Relaxed structures from a DFT study of a Ga dangling bond (backed by two As and one O) near the interface of Al2O3 on cation-terminated In0.5Ga0.5As(001)

They can include metastable forms and reference structures, such as a clean host or a free molecule. Learned potentials proposed many of the starting structures, and made any amorphous part.

A periodic cell (Al58As48Ga28HIn28O98, net moment 1 μB), relaxed in HSE06:
261
Lattice="11.849 0 0 0 11.7451 0 0.4268 0.5867 31.418" pbc="T T T"
In 6.512 5.636 0.025
In 0.5 0.1 0.074
Ga 9.087 3.129 0.075
O 7.875 10.583 0.122
Ga 2.669 3.303 0.236
In 11.419 6.61 0.272
In 6.148 0.051 0.46
Ga 2.93 9.163 0.845
Ga 8.973 9.269 0.84
As 4.402 4.727 1.522
As 7.658 1.806 1.657
As 10.268 4.701 1.651
As 1.696 1.668 1.832
As 1.552 7.469 1.822
As 7.54 7.46 1.753
As 10.564 10.767 1.876
As 4.446 10.619 2.01
In 0.062 3.22 3.12
In 5.947 3.264 3.083
Ga 9.041 0.364 3.22
Ga 3.117 6.082 3.183
Ga 8.905 6.069 3.243
In 6.02 8.96 3.293
In 0.1 9.114 3.317
Ga 3.03 0.344 3.396
As 1.703 4.635 4.632
As 7.656 10.54 4.626
As 4.488 1.797 4.72
As 10.335 1.835 4.712
As 7.539 4.629 4.695
As 4.356 7.586 4.731
As 10.322 7.57 4.676
As 1.701 10.547 4.793
In 6.061 0.246 6.135
In 0.118 6.127 6.119
Ga 8.982 9.075 6.134
In 11.913 0.312 6.165
Ga 3.06 3.22 6.158
Ga 8.946 3.227 6.183
In 5.998 6.137 6.172
Ga 3.05 9.079 6.228
As 7.611 1.73 7.644
As 1.69 1.758 7.63
As 4.41 4.674 7.644
As 10.352 4.685 7.616
As 1.67 7.6 7.645
As 7.601 7.63 7.618
As 10.334 10.548 7.614
As 4.448 10.557 7.637
Ga 3.061 0.281 9.086
Ga 8.985 0.266 9.099
In 6.016 3.21 9.105
In 11.934 3.214 9.106
Ga 3.05 6.141 9.097
Ga 8.989 6.161 9.069
In 6.016 9.083 9.12
In 11.917 9.082 9.093
As 7.626 4.703 10.549
As 1.667 10.562 10.541
As 4.422 1.745 10.568
As 10.357 1.726 10.578
As 1.668 4.709 10.568
As 4.431 7.58 10.572
As 10.35 7.593 10.572
As 7.618 10.553 10.574
In 6.06 0.318 12.037
Ga 3.044 3.237 11.996
Ga 8.999 3.24 12.01
Ga 3.014 9.052 11.966
Ga 8.97 9.053 12.018
In 11.949 0.263 12.071
In 6.054 6.149 12.072
In 11.945 6.155 12.087
As 4.406 10.52 13.357
As 1.664 1.829 13.482
As 7.638 1.829 13.503
As 4.432 4.659 13.492
As 10.367 4.656 13.548
As 1.671 7.659 13.549
As 10.328 10.494 13.489
As 7.655 7.607 13.562
Ga 3.087 0.288 14.753
Ga 9.006 0.301 14.892
Ga 3.065 6.132 14.925
In 5.998 9.153 14.887
In 6 3.223 15.031
In 11.942 3.232 15.097
Ga 9.025 6.099 15.053
In 11.82 9.016 15.06
As 1.616 10.718 16.214
As 4.521 1.487 16.335
As 7.47 10.768 16.306
As 4.502 7.585 16.368
As 10.403 1.598 16.502
As 1.781 4.716 16.482
As 7.675 4.6 16.551
As 10.4 7.456 16.671
Ga 2.901 9.065 17.412
Ga 8.766 9.114 17.501
Ga 3.081 2.916 17.633
In 6.4 6.472 17.793
In 0.439 0.497 18.02
Ga 8.868 2.795 18.074
O 1.536 8.008 18.158
In 6.075 0.368 18.279
In 0.511 6.197 18.29
O 7.381 8.172 18.389
O 1.631 2.134 18.586
O 7.839 1.432 18.942
O 4.346 3.335 18.95
O 2.83 10.021 19.094
O 8.77 10.155 19.125
O 3.38 6.018 19.519
O 4.348 0.7 19.605
Al 1.375 8.983 19.596
O 5.74 10.25 19.677
O 0.723 4.63 19.753
Al 4.592 4.841 19.793
O 6.074 5.843 19.782
Al 7.238 9.3 19.759
O 11.534 9.35 19.851
O 11.663 11.777 19.937
Al 1.173 2.968 20.069
Al 10.213 10.642 20.13
Al 4.056 10.789 20.15
O 11.819 6.969 20.463
Al 4.4 2.248 20.577
Al 8.031 1.46 20.757
O 11.484 2.507 20.809
O 6.299 2.204 20.903
Al 3.121 6.813 21
O 2.299 8.324 20.952
O 9.599 0.486 21.121
O 2.623 2.944 21.087
Al 0.481 5.521 21.239
O 7.221 8.21 21.192
Al 11.039 8.345 21.338
O 4.785 4.025 21.376
Al 6.224 6.714 21.353
O 9.621 9.536 21.41
O 8.605 3.101 21.459
Al 11.45 0.847 21.623
O 3.218 10.626 21.802
Al 10.325 3.285 21.939
Al 6.729 3.691 21.899
O 7.374 11.929 21.933
O 2.143 5.662 21.988
O 4.579 6.928 21.982
O 4.334 1.204 22.175
O 10.986 4.911 22.226
O 6.962 5.439 22.345
O 1.277 0.933 22.38
Al 3.093 4.087 22.436
O 9.926 7.389 22.465
Al 8.525 8.549 22.489
O 0.371 9.043 22.526
Al 2.186 9.253 22.469
Al 6.015 1.095 22.612
Al 9.017 11.487 22.805
Al 2.9 12.115 22.815
O 10.902 11.435 23.015
O 11.038 2.322 23.247
O 6.57 2.697 23.349
Al 10.311 6.031 23.487
O 1.634 3.748 23.607
O 2.913 8.101 23.627
O 4.184 4.76 23.691
O 8.582 9.957 23.66
Al 1.065 2.063 23.785
Al 3.835 6.564 23.799
O 7.631 7.684 23.827
Al 11.837 10.219 23.811
O 8.88 1.157 23.949
Al 7.315 5.982 24.031
O 1.819 10.327 24.062
O 8.982 5.174 24.235
O 6.205 0.468 24.38
O 2.822 1.285 24.357
O 11.78 6.358 24.439
Al 7.376 1.773 24.589
Al 1.212 5.108 24.725
O 5.299 6.812 24.738
Al 10.338 1.687 24.91
Al 8.202 8.939 25.089
Al 2.427 8.975 25.088
O 12.116 1.463 25.231
Al 5.061 4.676 25.241
O 6.824 4.792 25.237
O 2.656 5.941 25.246
O 11.052 9.557 25.234
O 6.381 9.552 25.394
O 9.501 7.565 25.547
Al 8.56 4.147 25.715
Al 11.428 7.77 25.701
O 10.264 3.366 25.792
Al 3.722 1.476 25.88
Al 5.421 8.165 25.892
Al 6.113 11.235 25.861
O 7.866 2.522 26.045
O 4.642 3.046 25.961
O 1.271 8.313 26.206
O 3.752 8.762 26.207
O 9.777 0.507 26.285
O 1.057 4.312 26.307
O 4.612 11.827 26.541
O 8.621 9.703 26.68
Al 10.313 10.511 26.69
Al 0.768 1.055 26.834
O 4.548 5.372 26.903
Al 2.64 5.112 27.013
O 2.421 1.493 27.118
Al 11.448 3.668 27.093
O 11.16 6.574 27.052
Al 9.396 6.661 27.053
O 6.591 7.48 27.082
O 12.123 11.183 27.055
O 6.98 12.06 27.215
O 8.73 5.059 27.252
Al 8.486 1.301 27.377
Al 2.627 8.1 27.588
Al 4.869 3.678 27.729
O 11.579 2.071 27.872
O 1.942 6.46 27.977
Al 7.655 8.849 28.023
Al 5.613 6.344 28.125
O 3.119 3.818 28.202
O 10.849 9.46 28.202
Al 12.133 6.211 28.445
O 4.188 7.571 28.399
O 6.087 9.711 28.44
Al 5.442 12.132 28.353
O 4.931 2.111 28.467
O 8.754 2.691 28.522
O 6.268 4.633 28.474
O 8.884 7.477 28.461
Al 0.398 10.411 28.602
Al 8.006 4.241 28.719
O 11.774 4.499 28.685
O 1.992 9.534 28.675
Al 3.102 1.963 28.752
O 9.265 12.085 28.842
O 3.74 11.912 29.137
Al 10.634 1.374 29.24
Al 10.012 8.485 29.448
Al 5.217 8.57 29.42
O 8.469 9.525 29.494
O 11.465 7.195 29.676
O 11.799 11.755 29.722
O 6.191 7.115 29.751
Al 3.055 10.482 29.75
Al 8.089 11.175 29.778
O 6.533 12.041 29.835
O 1.736 2.128 29.912
Al 0.653 3.531 30.017
O 8.315 4.759 30.439
O 10.9 2.674 30.553
O 4.2 9.383 30.573
H 4.143 3.247 30.682
O 1.5 4.637 31.069
O 10.449 8.795 31.176
O 2.171 10.782 31.237

A periodic cell (Al116As96Ga56H4In56O196), relaxed in HSE06:
524
Lattice="11.849 11.7451 0 -11.849 11.7451 0 0.4268 0.5867 31.418" pbc="T T T"
In -5.333 5.635 0.025
In -5.333 17.38 0.025
Ga -2.761 3.129 0.081
O -3.985 10.575 0.125
O 7.864 10.575 0.125
In -11.349 11.847 0.074
In 0.5 11.847 0.074
Ga -2.761 14.874 0.081
Ga 2.672 3.31 0.236
Ga 2.672 15.055 0.236
In -0.426 6.608 0.272
In -0.426 18.353 0.272
In -5.706 11.794 0.459
In 6.143 11.794 0.459
Ga -8.919 9.163 0.845
Ga 2.93 9.163 0.845
Ga -2.881 9.264 0.837
Ga 8.968 9.264 0.837
As 4.401 4.743 1.522
As 4.4 16.488 1.522
As -1.585 4.709 1.655
As -4.194 13.543 1.658
As 7.655 13.543 1.658
As -1.585 16.454 1.655
As -4.308 7.452 1.757
As 1.556 7.466 1.822
As -10.149 13.409 1.829
As 1.7 13.409 1.829
As -4.308 19.197 1.757
As 1.556 19.211 1.822
As -1.295 10.767 1.872
As 10.554 10.767 1.872
As -7.409 10.623 2.014
As 4.44 10.623 2.014
In 0.06 3.217 3.11
In -5.907 15.009 3.074
In 0.06 14.962 3.11
In 5.942 15.009 3.074
Ga 3.116 6.084 3.194
Ga -2.814 12.102 3.226
Ga 9.035 12.102 3.226
Ga 3.116 17.829 3.194
Ga -2.943 6.069 3.255
In -5.833 8.959 3.282
In 6.016 8.959 3.282
In 0.095 9.113 3.306
Ga -2.943 17.814 3.255
In 0.095 20.858 3.306
Ga -8.826 12.091 3.404
Ga 3.023 12.091 3.404
As 1.699 4.627 4.631
As -4.2 10.531 4.629
As 7.649 10.531 4.629
As 1.699 16.372 4.631
As -1.521 1.84 4.709
As -4.312 4.62 4.695
As -7.495 7.596 4.734
As -1.53 7.577 4.679
As 4.355 7.596 4.734
As -7.368 13.549 4.72
As 4.481 13.549 4.72
As -1.521 13.585 4.709
As -4.312 16.365 4.695
As -1.53 19.323 4.679
As -10.153 10.539 4.792
As 1.696 10.539 4.792
In 0.115 6.125 6.112
Ga -2.873 9.074 6.144
Ga 8.976 9.074 6.144
In -5.796 11.992 6.127
In 6.053 11.992 6.127
In 0.115 17.87 6.112
In 0.056 0.311 6.154
Ga -2.907 3.223 6.193
Ga 3.054 3.22 6.167
In -5.854 6.134 6.163
In 5.995 6.134 6.163
Ga -8.805 9.08 6.238
Ga 3.044 9.08 6.238
In 0.056 12.056 6.154
Ga -2.907 14.969 6.193
Ga 3.054 14.965 6.167
As 1.682 1.749 7.629
As -1.502 4.692 7.618
As 4.405 4.681 7.645
As -4.254 7.62 7.619
As 1.664 7.592 7.647
As 7.595 7.62 7.619
As -7.407 10.564 7.639
As -1.52 10.555 7.615
As 4.442 10.564 7.639
As 10.329 10.555 7.615
As -4.244 13.465 7.647
As 1.682 13.494 7.629
As 7.605 13.465 7.647
As -1.502 16.437 7.618
As 4.405 16.426 7.645
As 1.664 19.337 7.647
In 0.077 3.211 9.098
Ga 3.045 6.139 9.108
Ga -2.866 6.16 9.08
In -5.84 9.079 9.111
In 0.06 9.081 9.087
In 6.009 9.079 9.111
Ga -8.798 12.025 9.094
Ga -2.871 12.005 9.111
Ga 3.051 12.025 9.094
Ga 8.978 12.005 9.111
In -5.84 14.953 9.098
In 0.077 14.956 9.098
In 6.009 14.953 9.098
Ga -2.866 17.905 9.08
Ga 3.045 17.885 9.108
In 0.06 20.826 9.087
As -10.191 10.554 10.544
As 1.658 10.554 10.544
As -4.232 4.695 10.55
As 1.659 4.699 10.567
As -1.507 7.602 10.577
As 4.423 7.587 10.575
As -4.237 10.535 10.579
As 7.612 10.535 10.579
As -7.438 13.497 10.569
As -1.5 13.475 10.579
As 4.411 13.497 10.569
As 10.349 13.475 10.579
As -4.232 16.441 10.55
As 1.659 16.445 10.567
As -1.507 19.347 10.577
As 4.423 19.332 10.575
Ga -2.86 3.237 12.016
Ga 3.031 3.235 12.006
Ga -2.887 9.046 12.042
Ga 8.962 9.046 12.042
Ga 3.006 9.052 11.977
In -5.803 12.053 12.021
In 6.046 12.053 12.021
Ga -2.86 14.982 12.016
Ga 3.031 14.98 12.006
Ga 3.006 20.797 11.977
In -5.801 6.15 12.067
In 0.091 6.156 12.08
In 6.048 6.15 12.067
In 0.089 12.006 12.066
In 11.938 12.006 12.066
In 0.091 17.901 12.08
As -7.452 10.522 13.363
As 4.397 10.522 13.363
As 1.653 1.818 13.488
As -1.487 4.659 13.543
As 4.419 4.668 13.487
As -1.53 10.502 13.5
As 10.319 10.502 13.5
As -4.225 13.558 13.489
As 1.653 13.564 13.488
As 7.624 13.558 13.489
As -1.487 16.404 13.543
As 4.419 16.413 13.487
As -4.199 7.587 13.581
As 1.665 7.65 13.553
As -4.199 19.332 13.581
As 1.665 19.395 13.553
Ga -8.774 12.025 14.769
Ga 3.075 12.025 14.769
Ga 3.057 6.129 14.943
In -5.862 9.148 14.886
In 5.987 9.148 14.886
Ga -2.861 12.046 14.899
Ga 8.988 12.046 14.899
Ga 3.057 17.874 14.943
In -5.874 14.953 14.999
In 5.975 14.953 14.999
In 0.085 3.234 15.09
Ga -2.825 6.074 15.076
In -0.037 9.01 15.056
In 0.085 14.979 15.09
Ga -2.825 17.819 15.076
In -0.037 20.755 15.056
As -10.253 10.714 16.225
As 1.596 10.714 16.225
As -4.4 10.771 16.311
As 7.449 10.771 16.311
As -7.329 13.233 16.337
As 4.52 13.233 16.337
As 4.506 7.579 16.38
As 4.506 19.324 16.38
As 1.764 4.711 16.492
As -1.477 13.358 16.488
As 10.372 13.358 16.488
As -4.209 16.296 16.53
As 7.64 16.296 16.53
As 1.764 16.456 16.492
As -1.452 7.454 16.677
As -1.452 19.199 16.677
Ga 2.902 9.064 17.414
Ga 2.902 20.809 17.414
Ga -3.088 9.118 17.497
Ga 8.761 9.118 17.497
Ga -8.768 14.664 17.639
Ga 3.081 14.664 17.639
In -5.433 6.456 17.798
In 6.416 6.456 17.798
In 0.416 0.517 18.013
In 0.416 12.263 18.013
Ga -2.977 14.577 18.01
Ga 8.872 14.577 18.01
O 1.538 8.008 18.165
O 1.538 19.753 18.165
In 0.499 6.201 18.305
In -5.751 12.147 18.286
In 6.098 12.147 18.286
In 0.499 17.946 18.305
O -4.462 8.167 18.392
O 7.387 8.167 18.392
O 1.63 2.135 18.591
O 1.63 13.88 18.591
O -3.992 13.246 18.932
O 7.857 13.246 18.932
H -2.211 3.723 19.029
O -7.501 15.086 18.953
O 4.348 15.086 18.953
H -2.211 15.468 19.029
O -9.005 10.023 19.094
O 2.844 10.023 19.094
O -3.076 10.163 19.12
O 8.773 10.163 19.12
O 3.394 6.026 19.521
O 3.394 17.771 19.521
Al 1.384 8.993 19.598
O -7.483 12.455 19.603
O 4.366 12.455 19.603
Al 1.384 20.738 19.598
O -6.092 10.265 19.676
O 5.757 10.265 19.676
O 0.744 4.635 19.764
Al 4.599 4.844 19.798
Al -4.605 9.303 19.759
Al 7.244 9.303 19.759
O 0.744 16.38 19.764
Al 4.599 16.589 19.798
O -5.763 17.584 19.788
O 6.086 17.584 19.788
O -0.308 9.354 19.854
O -0.183 11.78 19.933
O 11.666 11.78 19.933
O -0.308 21.099 19.854
Al 1.181 2.97 20.077
Al -1.632 10.644 20.128
Al 10.217 10.644 20.128
Al -7.778 10.797 20.147
Al 4.071 10.797 20.147
Al 1.181 14.715 20.077
O -0.032 6.968 20.466
O -0.032 18.713 20.466
Al -7.441 14.001 20.581
Al 4.408 14.001 20.581
O -0.349 2.509 20.827
Al -3.804 13.229 20.753
Al 8.045 13.229 20.753
O -0.349 14.254 20.827
O -5.542 13.961 20.904
O 6.307 13.961 20.904
Al 3.128 6.817 21.002
O 2.301 8.327 20.953
Al 3.128 18.562 21.002
O 2.301 20.072 20.953
O 2.631 2.941 21.093
O -2.244 12.239 21.115
O 9.605 12.239 21.115
O 2.631 14.686 21.093
Al 0.487 5.523 21.247
O -4.624 8.213 21.193
O 7.225 8.213 21.193
Al 0.487 17.269 21.247
Al -0.806 8.348 21.339
Al -0.806 20.093 21.339
Al -5.618 6.716 21.357
Al 6.231 6.716 21.357
O -2.227 9.538 21.404
O -7.063 15.774 21.381
O 4.786 15.774 21.381
O -2.227 21.283 21.404
O -3.245 14.847 21.501
O 8.604 14.847 21.501
Al -0.392 12.592 21.621
Al 11.457 12.592 21.621
O -8.624 10.63 21.798
O 3.225 10.63 21.798
Al -1.518 3.289 21.947
O -4.467 11.941 21.926
O 7.382 11.941 21.926
Al -1.518 15.034 21.947
Al -5.103 15.438 21.912
Al 6.746 15.438 21.912
O 2.151 5.667 21.993
O 4.585 6.932 21.985
O 2.151 17.412 21.993
O 4.585 18.677 21.985
O -0.857 4.915 22.234
O -7.506 12.948 22.173
O 4.343 12.948 22.173
O -0.857 16.66 22.234
Al 3.1 4.09 22.438
O -10.568 12.677 22.384
O 1.281 12.677 22.384
Al 3.1 15.835 22.438
O -4.883 17.189 22.353
O 6.967 17.189 22.353
O -1.917 7.396 22.469
Al -3.319 8.554 22.49
O 0.376 9.048 22.526
Al 2.193 9.258 22.469
O -1.917 19.141 22.469
Al -3.319 20.299 22.49
O 0.376 20.793 22.526
Al 2.193 21.003 22.469
Al -5.826 12.844 22.612
Al 6.023 12.844 22.612
Al -2.829 11.496 22.802
Al 9.02 11.496 22.802
Al -8.943 12.119 22.815
Al 2.907 12.118 22.815
O -0.944 11.438 23.009
O 10.905 11.438 23.009
O -0.806 2.329 23.258
O -0.806 14.074 23.258
O -5.284 14.444 23.358
O 6.565 14.444 23.358
Al -1.535 6.037 23.491
Al -1.535 17.782 23.491
O 1.64 3.751 23.609
O 2.92 8.105 23.628
O 1.64 15.496 23.609
O 2.92 19.85 23.628
O 4.189 4.763 23.696
O -3.263 9.964 23.657
O 8.586 9.964 23.657
O 4.189 16.508 23.696
Al 1.067 2.066 23.786
Al 3.841 6.567 23.8
O -4.212 7.692 23.83
O 7.637 7.692 23.83
Al -0.006 10.225 23.809
Al 1.067 13.811 23.786
Al 3.841 18.312 23.8
Al -0.007 21.97 23.809
Al -4.534 5.99 24.039
O -2.964 12.904 23.955
O 8.885 12.904 23.955
Al -4.534 17.736 24.039
O 1.825 10.331 24.062
O 1.825 22.076 24.062
O -2.863 5.183 24.243
O -2.863 16.928 24.243
O -0.064 6.363 24.441
O -5.636 12.211 24.38
O 6.213 12.211 24.38
O -9.02 13.033 24.357
O 2.829 13.033 24.357
O -0.064 18.108 24.441
Al -4.469 13.52 24.592
Al 7.38 13.52 24.592
Al 1.217 5.112 24.725
O 5.308 6.817 24.737
Al 1.217 16.857 24.725
O 5.308 18.562 24.737
Al -1.506 13.438 24.913
Al 10.343 13.438 24.913
Al -3.641 8.947 25.089
Al 8.208 8.947 25.089
Al 2.433 8.979 25.088
Al 2.433 20.724 25.088
O 0.272 1.464 25.235
O 2.661 5.946 25.248
O -0.791 9.563 25.234
O 0.272 13.209 25.235
Al -6.782 16.419 25.242
Al 5.067 16.419 25.242
O -5.021 16.54 25.242
O 6.828 16.54 25.242
O 2.661 17.691 25.248
O -0.791 21.308 25.234
O -5.462 9.556 25.397
O 6.387 9.556 25.397
O -2.342 7.573 25.548
O -2.342 19.318 25.548
Al -3.285 4.15 25.718
Al -0.416 7.775 25.701
Al -3.285 15.895 25.718
Al -0.416 19.52 25.701
O -1.581 3.37 25.796
O -1.581 15.115 25.796
Al -6.422 8.168 25.892
Al 5.427 8.168 25.892
Al -5.732 11.238 25.863
Al 6.117 11.238 25.863
Al -8.124 13.223 25.881
Al 3.725 13.223 25.881
O -3.979 14.27 26.049
O 7.871 14.27 26.049
O -7.202 14.793 25.966
O 4.647 14.793 25.966
O 1.277 8.318 26.207
O 3.757 8.766 26.208
O 1.277 20.063 26.207
O 3.757 20.511 26.208
O 1.062 4.316 26.309
O -2.066 12.257 26.291
O 9.783 12.257 26.291
O 1.062 16.061 26.309
O -7.233 11.831 26.543
O 4.616 11.831 26.543
O -3.222 9.709 26.681
O 8.627 9.709 26.681
Al -1.53 10.515 26.691
Al 10.319 10.515 26.691
Al 0.772 1.059 26.837
Al 0.772 12.804 26.837
O 4.554 5.375 26.904
O 4.554 17.12 26.904
Al 2.645 5.117 27.014
Al 2.645 16.862 27.014
Al -0.396 3.673 27.095
O -0.684 6.577 27.052
Al -2.447 6.664 27.052
O -5.253 7.483 27.083
O 6.596 7.483 27.083
O 0.279 11.187 27.058
O -9.424 13.242 27.12
O 2.425 13.242 27.12
Al -0.396 15.418 27.095
O -0.684 18.322 27.052
Al -2.447 18.409 27.052
O 0.279 22.932 27.058
O -4.865 12.064 27.217
O 6.984 12.064 27.217
O -3.114 5.063 27.255
O -3.114 16.808 27.255
Al -3.359 13.048 27.379
Al 8.49 13.048 27.379
Al 2.632 8.104 27.588
Al 2.632 19.849 27.588
Al -6.977 15.427 27.732
Al 4.872 15.427 27.732
O -0.265 2.075 27.875
O -0.265 13.82 27.875
O 1.948 6.464 27.978
Al -4.188 8.851 28.023
Al 7.661 8.851 28.023
O 1.948 18.209 27.978
Al 5.618 6.347 28.125
Al 5.618 18.092 28.125
O 3.123 3.823 28.204
O -0.995 9.464 28.204
O 3.123 15.568 28.204
O -0.995 21.209 28.204
Al 0.289 6.214 28.444
O 4.193 7.575 28.4
O -5.755 9.713 28.444
O 6.094 9.713 28.444
Al -6.406 12.138 28.353
Al 5.443 12.138 28.353
Al 0.289 17.96 28.444
O 4.193 19.32 28.4
O -2.96 7.479 28.461
O -6.915 13.86 28.472
O 4.934 13.86 28.472
O -3.084 14.438 28.526
O 8.765 14.438 28.526
O -5.576 16.381 28.476
O 6.273 16.381 28.476
O -2.96 19.224 28.461
Al 0.401 10.416 28.605
Al 0.401 22.161 28.605
O -0.071 4.504 28.687
O 1.996 9.537 28.675
Al -3.838 15.988 28.72
Al 8.011 15.988 28.72
O -0.071 16.249 28.687
O 1.996 21.282 28.675
O -2.585 12.087 28.847
O 9.264 12.087 28.847
Al -8.745 13.713 28.753
Al 3.104 13.713 28.753
O -8.107 11.916 29.139
O 3.742 11.916 29.139
Al -1.218 13.127 29.24
Al 10.631 13.127 29.24
Al -1.831 8.486 29.448
Al -6.628 8.573 29.422
Al 5.222 8.573 29.422
Al -1.831 20.231 29.448
O -3.373 9.526 29.495
O 8.476 9.526 29.495
O -0.378 7.198 29.676
O -0.049 11.761 29.723
O -0.378 18.943 29.676
O -0.049 23.506 29.723
O -5.655 7.117 29.754
O 6.194 7.117 29.754
Al -8.791 10.485 29.75
Al 3.058 10.485 29.75
Al -3.762 11.174 29.778
Al 8.087 11.174 29.778
O -5.316 12.044 29.835
O 6.533 12.044 29.835
O 1.74 2.133 29.914
O 1.74 13.878 29.914
Al 0.655 3.535 30.019
Al 0.655 15.28 30.019
O -3.533 4.759 30.443
O -3.533 16.504 30.443
O -0.947 2.678 30.557
O -7.645 9.387 30.575
O 4.204 9.387 30.575
O -0.947 14.423 30.557
H -7.701 14.998 30.687
H 4.148 14.998 30.687
O 1.5 4.641 31.073
O 1.5 16.386 31.073
O -1.399 8.791 31.179
O -9.679 10.781 31.236
O 2.17 10.781 31.236
O -1.399 20.537 31.179
